Relaxed surfaces of Sr2Ca3As3 (P63/mcm)

Miller indices refer to the conventional cell with roughly a = 8.6 Å, c = 7.2 Å. A slab's termination, or an adsorbate's site, needn't be the most stable one. Unless it was free, the lattice is the bulk crystal's, which may come from another functional.

A (0001) slab (12 As, 12 Ca and 8 Sr atoms, net moment 2 μB), relaxed in r2SCAN+rVV10 with the first 16 atoms held:
32
Lattice="8.6182 0 0 -4.3091 7.4636 0 0 0 27.8769" pbc="T T F"
Ca 2.174 0 11.265
As 5.291 0 11.265
Ca -1.087 1.883 11.265
As 1.664 2.882 11.265
As -2.645 4.582 11.265
Ca 3.222 5.581 11.265
Sr 4.309 2.488 13.047
Sr 0 4.976 13.047
As 3.327 0 14.83
Ca 6.444 0 14.83
Ca 1.087 1.883 14.83
As -1.664 2.882 14.83
As 2.645 4.582 14.83
Ca -3.222 5.581 14.83
Sr 4.309 2.488 16.612
Sr 0 4.976 16.612
Ca 6.023 0 7.642
Ca 1.298 2.248 7.642
Ca -3.011 5.216 7.642
As 3.002 0 8.069
As -1.501 2.6 8.069
As 2.808 4.864 8.069
Sr 4.309 2.488 9.428
Sr 0 4.976 9.428
Ca 2.137 0 18.011
Ca -1.068 1.851 18.011
Ca 3.241 5.613 18.011
As 5.198 0 18.569
As 1.71 2.962 18.569
As -2.599 4.502 18.569
Sr 4.309 2.488 20.322
Sr 0 4.976 20.322

A (0001) slab (12 As, 12 Ca and 8 Sr atoms, net moment 2 μB), relaxed in r2SCAN+rVV10 with the first 14 atoms held:
32
Lattice="8.6182 0 0 -4.3091 7.4636 0 0 0 29.6593" pbc="T T F"
As 3.327 0 13.047
Ca 6.444 0 13.047
Ca 1.087 1.883 13.047
As -1.664 2.882 13.047
As 2.645 4.582 13.047
Ca -3.222 5.581 13.047
Sr 4.309 2.488 14.83
Sr 0 4.976 14.83
Ca 2.174 0 16.612
As 5.291 0 16.612
Ca -1.087 1.883 16.612
As 1.664 2.882 16.612
As -2.645 4.582 16.612
Ca 3.222 5.581 16.612
Sr 4.309 2.488 7.838
As 5.327 0.116 9.5
As 1.746 2.792 9.5
As 5.854 4.556 9.5
Ca -1.068 1.96 9.878
Ca 3.145 5.558 9.878
Ca -2.077 7.409 9.878
Sr 0 4.976 11.074
Sr 4.309 2.488 11.341
Sr 0 4.976 18.318
Sr 4.309 2.488 18.586
Ca 6.386 0.055 19.781
Ca 1.164 1.905 19.781
Ca 5.377 5.503 19.781
As -1.545 2.908 20.159
As 2.563 4.671 20.159
As -1.018 7.348 20.159
Sr 0 4.976 21.821

A (10-12) slab (24 As, 24 Ca and 16 Sr atoms, net moment 4 μB), relaxed in r2SCAN+rVV10 with the first 28 atoms held:
64
Lattice="8.6182 0 0 0 16.5425 0 0 0 27.5342" pbc="T T F"
Ca 7.531 5.54 11.347
Ca 5.396 13.811 11.347
Sr 4.309 0.828 11.623
Sr 0 9.099 11.623
Ca 2.174 3.841 12.159
As 5.291 3.841 12.159
Ca 2.135 12.112 12.159
As 7.637 12.112 12.159
Sr 4.309 6.854 12.695
Sr 0 15.125 12.695
Ca 7.531 2.142 12.97
Ca 5.396 10.413 12.97
As 1.664 1.241 13.401
As 2.645 9.512 13.401
As 6.955 7.978 14.134
As 5.973 16.249 14.134
Ca 1.087 7.076 14.564
Ca 3.222 15.348 14.564
Sr 4.309 2.364 14.839
Sr 0 10.636 14.839
As 3.327 5.377 15.375
Ca 6.444 5.377 15.375
As 0.982 13.649 15.375
Ca 6.483 13.649 15.375
Sr 0 0.119 15.912
Sr 4.309 8.391 15.912
Ca 1.087 3.678 16.187
Ca 3.222 11.95 16.187
As 7.209 4.914 8.145
As 5.718 13.185 8.145
Sr 8.376 7.658 8.251
Sr 4.552 15.929 8.251
Ca 1.171 4.15 8.641
Ca 3.138 12.422 8.641
As 3.347 2.329 9.059
Sr 4.482 5.521 9.137
As 0.962 10.601 9.059
Sr 8.445 13.792 9.137
Ca 6.328 2.596 9.426
Ca 6.6 10.867 9.426
Ca 1.147 0.784 10.167
Ca 3.162 9.055 10.167
As 5.929 8.156 10.293
As 6.998 16.427 10.293
As 1.732 6.437 10.617
As 2.577 14.708 10.617
As 6.887 2.781 16.917
As 6.041 11.053 16.917
As 2.689 1.062 17.242
As 1.62 9.334 17.242
Ca 5.456 0.163 17.367
Ca 7.471 8.434 17.367
Ca 2.291 6.623 18.109
Ca 2.019 14.894 18.109
Sr 4.136 3.698 18.397
Sr 0.173 11.969 18.397
As 5.271 6.889 18.476
As 7.656 15.16 18.476
Ca 7.447 5.068 18.893
Ca 5.48 13.339 18.893
Sr 0.243 1.561 19.283
Sr 4.067 9.832 19.283
As 1.409 4.304 19.389
As 2.9 12.576 19.389

A (10-13) slab (30 As, 30 Ca and 20 Sr atoms, net moment 6 μB), relaxed in r2SCAN+rVV10 with the first 30 atoms held:
80
Lattice="8.6182 0 0 4.3091 23.4985 0 0 0 27.4082" pbc="T T F"
As 10.282 14.182 11.782
Sr 4.309 19.839 11.852
As 3.327 1.622 12.04
Ca 6.444 1.622 12.04
Sr 8.618 6.904 12.229
As 5.973 12.562 12.298
Ca 3.222 11.61 12.601
Ca 5.396 23.327 12.612
As 11.264 22.375 12.915
Sr 4.309 4.534 12.984
Ca 6.483 9.816 13.173
As 9.6 9.816 13.173
Sr 4.309 15.098 13.361
As 6.955 20.755 13.431
Ca 3.222 8.022 13.744
Ca 9.705 19.803 13.734
As 5.973 7.07 14.047
Sr 8.618 12.727 14.116
As 3.327 18.009 14.305
Ca 6.444 18.009 14.305
Sr 8.618 23.291 14.494
As 1.664 5.45 14.563
Ca 7.531 4.498 14.866
Ca 9.705 16.215 14.876
As 6.955 15.263 15.179
Sr 4.309 20.921 15.248
Ca 2.174 2.704 15.437
As 5.291 2.704 15.437
Sr 8.618 7.986 15.626
As 2.645 13.643 15.695
Sr 8.866 21.1 7.623
As 1.435 3.143 8.128
Sr 4.15 18.807 8.315
Ca 7.493 2.301 8.598
As 5.308 0.42 8.715
Sr 8.925 5.902 8.657
Ca 2.306 0.617 9.017
Sr 4.119 3.592 9.327
As 2.919 11.325 9.287
As 6.044 21.141 9.332
Ca 11.866 22.305 9.631
Ca 5.52 10.598 9.711
As 7.664 8.688 9.839
Sr 4.083 14.006 9.787
As 10.29 19.679 10.014
Ca 2.026 8.907 10.297
Sr 8.799 11.813 10.371
As 6.878 4.37 10.718
As 2.697 6.098 10.706
As 5.142 16.924 10.691
Ca 7.505 18.78 10.677
Ca 5.461 7.04 10.781
Sr 8.623 22.18 11.125
Ca 1.092 3.44 11.361
Ca 10.723 17.056 11.38
Ca 7.493 15.226 11.742
Ca 5.408 12.589 15.603
Ca 2.026 10.751 16.121
Ca 7.458 0.905 16.151
Sr 4.368 5.625 16.418
As 7.585 10.947 16.475
As 5.977 23.39 16.646
Ca 7.451 20.776 16.738
As 10.207 21.685 16.694
As 2.863 8.254 17.006
Sr 4.128 15.959 17.146
Ca 5.653 8.812 17.24
Ca 10.886 18.888 17.175
As 5.242 19.106 17.609
As 7.156 6.205 17.697
Sr 8.752 13.75 17.662
Ca 7.406 17.216 17.697
Sr 4.396 0.825 18.065
Ca 1.353 5.927 18.107
As 9.983 16.448 18.142
As 3.164 3.697 18.527
Ca 0.997 2.032 18.795
Sr 12.555 21.933 18.797
Ca 6.093 3.835 18.876
As 7.081 1.167 19.298

A (11-21) slab (18 As, 18 Ca and 12 Sr atoms, net moment 2.3 μB), relaxed in r2SCAN+rVV10 with the first 22 atoms held:
48
Lattice="11.1851 0 0 1.2244 11.1179 0 0 0 26.4803" pbc="T T F"
Sr 7.865 0.366 11.396
Ca 4.246 1.276 11.405
Ca 1.733 4.081 11.405
Ca 7.356 4.062 11.388
Ca 4.843 6.867 11.388
Sr 1.224 7.778 11.396
Ca 8.791 7.876 12.301
As 10.517 5.553 12.738
As 6.671 9.846 12.738
Sr 10.137 2.401 13.24
Sr 3.497 9.813 13.24
As 11.507 10.31 13.158
As 2.127 1.905 13.322
As 6.963 2.369 13.742
As 3.117 6.662 13.742
Ca 4.843 4.339 14.179
Sr 4.545 0.731 15.084
Sr 1.224 4.437 15.084
Ca 8.791 5.348 15.092
Ca 11.901 8.134 15.076
Ca 6.278 8.152 15.092
Ca 9.388 10.939 15.076
Sr 8.686 0.866 7.95
Ca 1.828 8.535 8.148
Ca 3.004 0.759 8.169
Ca 4.803 4.388 8.802
As 5.758 1.431 8.884
As 2.286 5.864 9.184
Sr 10.1 5.637 9.37
As 10.301 9.2 9.422
Sr 6.89 9.274 9.356
As 7.014 6.242 9.639
As 3.761 9.716 10.033
As 9.79 2.609 10.161
Ca 0.288 0.343 10.641
Ca 0.937 0.754 15.839
As 3.844 9.606 16.319
As 9.873 2.499 16.447
As 6.62 5.973 16.842
Sr 6.743 2.941 17.125
As 3.333 3.015 17.058
Sr 3.534 6.578 17.11
As 11.348 6.351 17.296
As 7.876 10.784 17.597
Ca 8.831 7.827 17.679
Ca 9.406 0.338 18.312
Ca 0.621 3.679 18.333
Sr 3.723 0.231 18.531
